Relaxed structures: I4/mcm W5Si3(100) on R-3c Fe2O3(10-11)

1 cell of W5Si3(100) on 2 of Fe2O3(10-11), with [001] along [1-210]; the film is strained by +1.4% and −0.2% in the plane and −0.2% along its normal. The learned potential PET-MAD placed the film on the substrate, for up to three pairs of terminations. DFT then relaxed up to 6 Å on each side of the interface, with the rest of the substrate held and the rest of the film rigid, and the same atoms of each slab alone.

The interface (44 Fe, 66 O, 18 Si and 30 W atoms), relaxed in r2SCAN+rVV10:
158
Lattice="4.9925 0 0 0 9.576 0 0 0 51.2" pbc="T T F"
O 1.427 3.452 6.83
O 3.924 8.24 6.83
Fe 4.925 2.819 7.584
Fe 2.429 7.607 7.584
O 3.701 1.431 7.687
O 1.205 6.219 7.687
Fe 2.179 4.597 8.025
Fe 4.676 9.385 8.025
O 4.015 4.341 8.316
O 1.519 9.129 8.316
O 0.792 2.045 9.135
O 3.288 6.832 9.135
Fe 2.459 1.177 9.232
Fe 4.955 5.965 9.232
O 1.395 4.576 9.789
O 3.891 9.364 9.789
Fe 0.003 3.211 10.37
Fe 2.499 7.999 10.37
O 3.238 2.472 10.561
O 0.742 7.26 10.561
O 1.717 0.174 11.023
O 4.213 4.963 11.023
Fe 2.49 4.228 11.383
Fe 4.987 9.016 11.383
O 1.017 2.842 11.899
O 3.513 7.63 11.899
Fe 2.496 1.468 12.261
Fe 0 6.256 12.261
O 4.225 0.705 12.62
O 1.729 5.493 12.62
O 3.263 3.248 13.092
O 0.767 8.036 13.092
Fe 0 2.485 13.451
Fe 2.496 7.273 13.451
O 1.534 1.105 13.887
O 4.03 5.893 13.887
Fe 2.496 4.512 14.322
Fe 0 9.3 14.322
O 0.767 3.749 14.681
O 3.263 8.537 14.681
O 4.225 1.504 15.154
O 1.729 6.292 15.154
Fe 2.496 0.742 15.513
Fe 0 5.53 15.513
O 3.458 4.149 15.948
O 0.962 8.937 15.948
Fe 0 2.769 16.384
Fe 2.496 7.557 16.384
O 1.729 2.006 16.743
O 4.225 6.794 16.743
O 0.767 4.549 17.215
O 3.263 9.337 17.215
Fe 2.496 3.786 17.574
Fe 0 8.574 17.574
O 4.03 2.406 18.01
O 1.534 7.194 18.01
Fe 2.496 1.026 18.445
Fe 0 5.814 18.445
O 0.767 0.263 18.804
O 3.263 5.051 18.804
O 1.729 2.806 19.277
O 4.225 7.594 19.277
Fe 0 2.043 19.636
Fe 2.496 6.831 19.636
O 3.458 0.663 20.071
O 0.962 5.451 20.071
Fe 2.496 4.071 20.507
Fe 0 8.859 20.507
O 4.225 3.308 20.866
O 1.729 8.096 20.866
O 0.767 1.063 21.338
O 3.263 5.851 21.338
Fe 2.496 0.3 21.697
Fe 0 5.088 21.697
O 1.534 3.708 22.133
O 4.03 8.495 22.133
Fe 0 2.327 22.569
Fe 2.496 7.115 22.569
O 3.263 1.564 22.927
O 0.767 6.352 22.927
O 4.225 4.107 23.4
O 1.729 8.895 23.4
Fe 2.491 3.357 23.799
Fe 0.002 8.139 23.761
O 0.964 1.969 24.193
O 3.466 6.772 24.196
Fe 2.5 0.585 24.615
Fe 4.965 5.373 24.633
O 4.232 9.383 24.99
O 1.672 4.642 25.051
O 3.253 2.342 25.473
O 0.775 7.11 25.53
Fe 4.954 1.556 25.762
Fe 2.537 6.44 25.811
O 1.552 0.208 26.255
O 3.892 5.008 26.263
Fe 2.378 3.62 26.63
Fe 0.054 8.357 26.783
O 0.736 2.784 27.081
O 3.292 7.625 27.083
O 4.233 0.535 27.539
Fe 2.534 9.322 27.825
Fe 4.699 4.876 27.965
O 1.533 5.32 28.036
O 1.077 8.147 28.409
Fe 0.488 1.496 28.499
O 3.193 3.562 28.565
Fe 2.204 6.861 29.092
O 3.999 6.231 29.313
O 2.109 0.936 29.369
W 1.724 4.312 29.865
W 4.39 3.042 30.075
Si 1.8 1.844 30.766
Si 4.487 5.546 30.77
W 4.406 1.081 31.822
W 1.817 6.248 31.751
Si 0.618 8.455 32.132
Si 3.106 8.453 32.151
W 3.114 3.71 32.379
W 0.627 3.687 32.533
W 1.881 1.004 33.121
W 4.35 6.348 33.119
Si 4.301 2.073 34.062
Si 1.906 5.317 34.06
W 1.851 7.8 34.489
W 4.373 9.15 34.494
W 1.867 2.944 35.044
W 4.352 4.423 35.056
Si 1.858 0.49 35.592
Si 4.356 6.873 35.593
W 4.356 1.546 36.472
W 1.86 5.815 36.466
Si 0.611 3.682 37.192
Si 3.108 3.682 37.193
W 0.613 8.469 37.19
W 3.107 8.466 37.192
W 1.857 1.544 37.911
W 4.36 5.818 37.917
Si 4.354 0.499 38.792
Si 1.861 6.859 38.794
W 4.357 2.944 39.31
W 1.861 4.417 39.315
W 4.358 7.81 39.907
W 1.857 9.126 39.904
Si 1.859 2.047 40.311
Si 4.364 5.311 40.313
W 4.355 1.01 41.248
W 1.861 6.354 41.254
W 0.613 3.676 41.902
W 3.11 3.678 41.897
Si 0.611 8.47 42.256
Si 3.107 8.47 42.255
W 1.862 1.104 42.61
W 4.356 6.258 42.61
Si 4.355 1.873 43.631
Si 1.868 5.476 43.632
W 1.862 3.059 44.274
W 4.358 4.298 44.273

The strained slab of I4/mcm W5Si3(100) alone (18 Si and 30 W atoms), relaxed in r2SCAN+rVV10:
48
Lattice="4.9925 0 0 0 9.576 0 0 0 28" pbc="T T F"
W 4.133 3 6.947
W 1.638 4.413 6.947
Si 1.637 1.952 7.451
Si 4.134 5.464 7.451
W 4.133 1.1 8.598
W 1.637 6.315 8.597
Si 0.389 8.496 8.952
Si 2.885 8.496 8.953
W 0.388 3.707 9.242
W 2.885 3.707 9.242
W 1.637 1.066 9.922
W 4.133 6.35 9.922
Si 4.133 2.085 10.862
Si 1.637 5.329 10.859
W 1.636 7.843 11.311
W 4.133 9.148 11.312
W 1.637 2.967 11.864
W 4.133 4.448 11.864
Si 1.64 0.524 12.395
Si 4.133 6.891 12.397
W 4.133 1.574 13.28
W 1.637 5.842 13.274
Si 0.388 3.709 14
Si 2.885 3.709 14.001
W 0.39 8.497 13.998
W 2.884 8.494 14
W 1.634 1.571 14.719
W 4.137 5.845 14.725
Si 4.131 0.527 15.6
Si 1.638 6.886 15.601
W 4.134 2.972 16.118
W 1.638 4.445 16.123
W 4.135 7.837 16.715
W 1.634 9.154 16.712
Si 1.636 2.075 17.119
Si 4.141 5.339 17.121
W 4.132 1.038 18.055
W 1.638 6.382 18.062
W 0.39 3.704 18.71
W 2.887 3.706 18.704
Si 0.388 8.498 19.064
Si 2.884 8.498 19.063
W 1.639 1.131 19.418
W 4.133 6.285 19.418
Si 4.132 1.901 20.439
Si 1.645 5.504 20.439
W 1.639 3.087 21.081
W 4.135 4.325 21.081
